Relaxed structures: Gd3AlO

In Gd3AlO, one Al atom in 6 was replaced by Co or Pb. All runs used one cell of 30 atoms, in which the atoms and the lattice relaxed.

Gd3AlO (C222), spin-polarized, relaxed in PBEsol:
{"group": "C222", "cell": {"a": 6.683, "b": 6.686, "c": 4.725}, "sites": [["Al", "2a", 0, 0, 0], ["Gd", "2b", 0, 0.5, 0], ["Gd", "4k", 0.25, 0.25, 0.5014], ["O", "2c", 0, 0.5, 0.5]]}

Co substituting for Al in Gd3AlO (C222), 1 in 6, spin-polarized, relaxed in PBEsol:
{"group": "C222", "cell": {"a": 6.671, "b": 20.027, "c": 9.424}, "sites": [["Al", "2d", 0, 0, 0.5], ["Al", "4g", 0, 0.3315, 0], ["Al", "4h", 0, 0.3344, 0.5], ["Co", "2a", 0, 0, 0], ["Gd", "2b", 0, 0.5, 0], ["Gd", "2c", 0, 0.5, 0.5], ["Gd", "4g", 0, 0.1662, 0], ["Gd", "4h", 0, 0.1642, 0.5], ["Gd", "4k", 0.25, 0.25, 0.2518], ["Gd", "4k", 0.25, 0.25, 0.7504], ["Gd", "8l", 0.243, 0.0808, 0.7572], ["Gd", "8l", 0.2485, 0.4166, 0.244], ["O", "4j", 0, 0.5, 0.2495], ["O", "8l", 0, 0.1663, 0.7502]]}

Co substituting for Al in Gd3AlO (C222), 1 in 6, spin-polarized, relaxed in r2SCAN:
{"group": "C222", "cell": {"a": 6.758, "b": 20.273, "c": 9.553}, "sites": [["Al", "2d", 0, 0, 0.5], ["Al", "4g", 0, 0.3329, 0], ["Al", "4h", 0, 0.3338, 0.5], ["Co", "2a", 0, 0, 0], ["Gd", "2b", 0, 0.5, 0], ["Gd", "2c", 0, 0.5, 0.5], ["Gd", "4g", 0, 0.1671, 0], ["Gd", "4h", 0, 0.1656, 0.5], ["Gd", "4k", 0.25, 0.25, 0.2531], ["Gd", "4k", 0.25, 0.25, 0.7518], ["Gd", "8l", 0.246, 0.0819, 0.7515], ["Gd", "8l", 0.2482, 0.4163, 0.2462], ["O", "4j", 0, 0.5, 0.2491], ["O", "8l", 0, 0.1662, 0.7505]]}

Pb substituting for Al in Gd3AlO (C222), 1 in 6, spin-polarized, relaxed in PBEsol:
{"group": "C222", "cell": {"a": 6.7, "b": 20.095, "c": 9.465}, "sites": [["Al", "2d", 0, 0, 0.5], ["Al", "4g", 0, 0.3336, 0], ["Al", "4h", 0, 0.3331, 0.5], ["Gd", "2b", 0, 0.5, 0], ["Gd", "2c", 0, 0.5, 0.5], ["Gd", "4g", 0, 0.1684, 0], ["Gd", "4h", 0, 0.1671, 0.5], ["Gd", "4k", 0.25, 0.25, 0.2512], ["Gd", "4k", 0.25, 0.25, 0.7501], ["Gd", "8l", 0.2479, 0.4158, 0.2524], ["Gd", "8l", 0.2483, 0.4159, 0.7464], ["O", "4j", 0, 0.5, 0.2503], ["O", "8l", 0, 0.1668, 0.7498], ["Pb", "2a", 0, 0, 0]]}
